Relaxed structures: Fm-3m LaN(100) on I-42d CuInS2(110)

6 cells of LaN(100) on 2 of CuInS2(110), with [011] along [1-10]; the film is strained by +3.9% and −1.1% in the plane and −0.7% along its normal. The learned potential PET-MAD placed the film on the substrate, for up to three pairs of terminations. DFT then relaxed up to 6 Å on each side of the interface, with the rest of the substrate held and the rest of the film rigid, and the same atoms of each slab alone.

The interface (24 Cu, 24 In, 54 La, 54 N and 48 S atoms), relaxed in r2SCAN+rVV10:
204
Lattice="4.4591 6.3681 0 -9.0945 6.3681 0 0 0 60.48" pbc="T T F"
S 1.046 3.769 7.826
S -1.272 10.137 7.826
S -1.075 0.843 7.95
S -3.393 7.211 7.95
Cu -0.854 2.984 8.626
In -5.427 5.997 8.558
In 1.35 5.997 8.558
Cu -3.172 9.352 8.626
Cu -4.719 3.312 9.808
Cu 2.058 3.312 9.808
S -2.435 3.916 9.895
S -4.753 10.284 9.895
In -9.027 6.399 9.975
In -2.251 6.399 9.975
S -6.765 7.344 10.115
S 0.012 7.344 10.115
S -5.639 4.064 11.801
S 1.138 4.064 11.801
In -1.183 3.179 11.91
Cu -5.688 6.367 11.91
Cu 1.089 6.367 11.91
In -3.501 9.547 11.91
S -3.504 7.072 12.035
S 3.273 7.072 12.035
S -6.908 7.072 13.747
S -0.131 7.072 13.747
Cu 0 0 13.859
In -4.547 3.184 13.859
In 2.229 3.184 13.859
Cu -2.318 6.368 13.859
S -2.231 4.072 13.972
S -4.549 10.441 13.972
S -1.072 0.888 15.69
S -3.39 7.256 15.69
Cu -1.159 3.184 15.803
In -5.706 6.368 15.803
In 1.071 6.368 15.803
Cu -3.477 9.552 15.803
S 1.028 3.888 15.916
S -1.29 10.256 15.916
S -2.36 3.888 17.634
S -4.678 10.256 17.634
In 0 0 17.746
Cu -4.547 3.184 17.746
Cu 2.23 3.184 17.746
In -2.318 6.368 17.746
S -6.778 7.256 17.859
S -0.001 7.257 17.859
S -5.619 4.072 19.577
S 1.157 4.073 19.577
In -1.159 3.184 19.69
Cu -5.706 6.368 19.69
Cu 1.071 6.368 19.69
In -3.477 9.552 19.69
S -3.519 7.072 19.803
S 3.257 7.072 19.803
S -6.908 7.072 21.521
S -0.131 7.072 21.521
Cu 0 0 21.634
In -4.547 3.184 21.634
In 2.23 3.184 21.634
Cu -2.318 6.368 21.634
S -2.231 4.072 21.746
S -4.549 10.441 21.746
S -1.072 0.888 23.464
S -3.39 7.256 23.464
Cu -1.159 3.184 23.577
In -5.706 6.368 23.577
In 1.071 6.368 23.577
Cu -3.477 9.552 23.577
S 1.028 3.888 23.69
S -1.29 10.256 23.69
S -2.498 3.967 25.279
S -4.645 10.207 25.398
Cu -6.815 9.484 25.483
In -4.595 12.675 25.469
In -2.388 6.433 25.6
S -0.078 7.348 25.551
Cu -4.684 3.293 25.696
S -6.748 7.201 25.662
In -1.115 3.171 27.118
S 1.159 4.075 27.246
Cu 1.036 6.331 27.227
S 3.189 7.103 27.43
In -3.459 9.51 27.472
Cu -5.679 6.39 27.566
S -5.605 4.076 27.672
S -3.499 7.072 27.732
Cu -8.811 6.367 28.876
S -2.148 4.073 29.169
S -0.012 6.932 29.162
S -6.869 7.303 29.318
S -4.814 10.575 29.258
In 1.796 3.43 29.569
In 0.16 9.31 29.641
Cu -1.769 6.042 30.219
N 1.234 3.921 31.651
N -4.211 3.04 31.862
La -1.483 3.319 31.938
La -4.619 5.645 31.921
La 0.944 6.476 31.881
La -7.738 7.377 32.015
La -2.367 8.609 31.976
N -2.067 6.091 32.115
La -5.194 10.607 32.079
N -1.179 0.887 32.199
N -4.729 8.199 32.297
N -2.835 11.427 32.321
N -1.481 3.428 34.48
N -4.578 5.467 34.481
La -1.885 5.986 34.502
N 0.749 6.565 34.456
N -2.168 8.687 34.51
La 0.339 9.158 34.471
La 1.137 3.822 34.597
La 3.349 7.003 34.605
N -7.584 7.717 34.614
La -4.989 8.045 34.625
N -5.462 10.762 34.608
La -2.64 11.214 34.635
La -1.501 3.333 37.196
N 1.13 3.863 37.196
La -4.532 5.455 37.196
N -1.902 5.986 37.196
La 0.729 6.517 37.196
N 3.36 7.047 37.196
La -7.564 7.578 37.196
N -4.933 8.109 37.196
La -2.302 8.639 37.196
N 0.328 9.17 37.196
La -5.334 10.762 37.196
N -2.703 11.293 37.196
N -1.501 3.333 39.824
La 1.13 3.863 39.824
N -4.532 5.455 39.824
La -1.902 5.986 39.824
N 0.729 6.517 39.824
La 3.36 7.047 39.824
N -7.564 7.578 39.824
La -4.933 8.109 39.824
N -2.302 8.639 39.824
La 0.328 9.17 39.824
N -5.334 10.762 39.824
La -2.703 11.293 39.824
La -1.501 3.333 42.452
N 1.13 3.863 42.452
La -4.532 5.455 42.452
N -1.902 5.986 42.452
La 0.729 6.517 42.452
N 3.36 7.047 42.452
La -7.564 7.578 42.452
N -4.933 8.109 42.452
La -2.302 8.639 42.452
N 0.328 9.17 42.452
La -5.334 10.762 42.452
N -2.703 11.293 42.452
N -1.501 3.333 45.08
La 1.13 3.863 45.08
N -4.532 5.455 45.08
La -1.902 5.986 45.08
N 0.729 6.517 45.08
La 3.36 7.047 45.08
N -7.564 7.578 45.08
La -4.933 8.109 45.08
N -2.302 8.639 45.08
La 0.328 9.17 45.08
N -5.334 10.762 45.08
La -2.703 11.293 45.08
La -1.501 3.333 47.708
N 1.13 3.863 47.708
La -4.532 5.455 47.708
N -1.902 5.986 47.708
La 0.729 6.517 47.708
N 3.36 7.047 47.708
La -7.564 7.578 47.708
N -4.933 8.109 47.708
La -2.302 8.639 47.708
N 0.328 9.17 47.708
La -5.334 10.762 47.708
N -2.703 11.293 47.708
La 1.134 3.862 50.281
La -1.897 5.985 50.281
La 3.364 7.046 50.281
La -4.929 8.108 50.281
La 0.332 9.169 50.281
La -2.699 11.292 50.281
N -1.507 3.337 50.362
N -4.539 5.46 50.362
N 0.722 6.521 50.362
N -7.57 7.582 50.362
N -2.309 8.644 50.362
N -5.341 10.767 50.362
N 1.13 3.853 52.692
N -1.902 5.976 52.692
N 3.359 7.037 52.692
N -4.933 8.099 52.692
N 0.328 9.16 52.692
N -2.704 11.283 52.692
La -1.499 3.333 52.776
La -4.53 5.455 52.776
La 0.731 6.517 52.776
La -7.562 7.578 52.776
La -2.301 8.639 52.776
La -5.332 10.762 52.776

The strained slab of Fm-3m LaN(100) alone (54 La and 54 N atoms), relaxed in r2SCAN+rVV10:
108
Lattice="4.4591 6.3681 0 -9.0945 6.3681 0 0 0 34.56" pbc="T T F"
La -1.568 3.287 6.856
La -4.599 5.41 6.856
La 0.66 6.475 6.856
La -7.629 7.534 6.856
La -2.371 8.596 6.856
La -5.404 10.718 6.856
N -0.98 0.904 6.999
N -4.011 3.023 6.999
N 1.25 4.087 6.999
N -7.04 5.149 6.999
N -1.782 6.213 6.999
N -4.816 8.332 6.999
N -1.526 3.351 9.311
N -4.557 5.474 9.311
N 0.703 6.536 9.312
N -7.588 7.597 9.312
N -2.329 8.659 9.311
N -5.36 10.781 9.311
La 1.097 3.867 9.386
La -1.935 5.989 9.386
La 3.327 7.05 9.386
La -4.966 8.112 9.387
La 0.295 9.173 9.387
La -2.737 11.296 9.386
La -1.518 3.359 12.027
N 1.113 3.89 12.027
La -4.549 5.482 12.027
N -1.919 6.013 12.027
La 0.712 6.543 12.027
N 3.342 7.074 12.027
La -7.581 7.605 12.027
N -4.95 8.136 12.027
La -2.32 8.666 12.027
N 0.311 9.197 12.027
La -5.351 10.789 12.027
N -2.721 11.32 12.027
N -1.518 3.359 14.654
La 1.113 3.89 14.654
N -4.549 5.482 14.654
La -1.919 6.013 14.654
N 0.712 6.543 14.654
La 3.342 7.074 14.654
N -7.581 7.605 14.654
La -4.95 8.136 14.654
N -2.32 8.666 14.654
La 0.311 9.197 14.654
N -5.351 10.789 14.654
La -2.721 11.32 14.654
La -1.518 3.359 17.282
N 1.113 3.89 17.282
La -4.549 5.482 17.282
N -1.919 6.013 17.282
La 0.712 6.543 17.282
N 3.342 7.074 17.282
La -7.581 7.605 17.282
N -4.95 8.136 17.282
La -2.32 8.666 17.282
N 0.311 9.197 17.282
La -5.351 10.789 17.282
N -2.721 11.32 17.282
N -1.518 3.359 19.91
La 1.113 3.89 19.91
N -4.549 5.482 19.91
La -1.919 6.013 19.91
N 0.712 6.543 19.91
La 3.342 7.074 19.91
N -7.581 7.605 19.91
La -4.95 8.136 19.91
N -2.32 8.666 19.91
La 0.311 9.197 19.91
N -5.351 10.789 19.91
La -2.721 11.32 19.91
La -1.518 3.359 22.538
N 1.113 3.89 22.538
La -4.549 5.482 22.538
N -1.919 6.013 22.538
La 0.712 6.543 22.538
N 3.342 7.074 22.538
La -7.581 7.605 22.538
N -4.95 8.136 22.538
La -2.32 8.666 22.538
N 0.311 9.197 22.538
La -5.351 10.789 22.538
N -2.721 11.32 22.538
La 1.117 3.889 25.111
La -1.914 6.012 25.111
La 3.347 7.073 25.111
La -4.946 8.134 25.111
La 0.315 9.196 25.111
La -2.716 11.319 25.111
N -1.525 3.364 25.192
N -4.556 5.486 25.192
N 0.705 6.548 25.192
N -7.588 7.609 25.192
N -2.327 8.671 25.192
N -5.358 10.793 25.192
N 1.112 3.88 27.523
N -1.919 6.003 27.523
N 3.342 7.064 27.523
N -4.951 8.125 27.523
N 0.31 9.187 27.523
N -2.721 11.309 27.523
La -1.516 3.36 27.606
La -4.547 5.482 27.606
La 0.714 6.544 27.606
La -7.579 7.605 27.606
La -2.318 8.666 27.606
La -5.349 10.789 27.606
